Relaxed surfaces of Sc4N3 (C2/m)

Miller indices refer to the conventional cell with roughly a = 10.6 Å, b = 3.2 Å, c = 5.5 Å, beta = 100.0°. A slab's termination, or an adsorbate's site, needn't be the most stable one. Unless it was free, the lattice is the bulk crystal's, which may come from another functional.

A (001) slab (6 N and 8 Sc atoms), relaxed in r2SCAN:
14
Lattice="3.2038 0 0 -1.6019 5.3126 0 0 0 24.315" pbc="T T F"
Sc 0 4.743 7.541
N 1.602 3.504 8.144
Sc 0 2.011 8.768
N 1.602 0.527 9.398
Sc 1.602 4.401 10.106
N 0 2.915 10.815
Sc 1.602 1.576 11.4
Sc 0 3.737 12.915
N 1.602 2.398 13.5
Sc 0 0.912 14.209
N 0 4.786 14.917
Sc 1.602 3.301 15.547
N 0 1.808 16.171
Sc 1.602 0.569 16.774
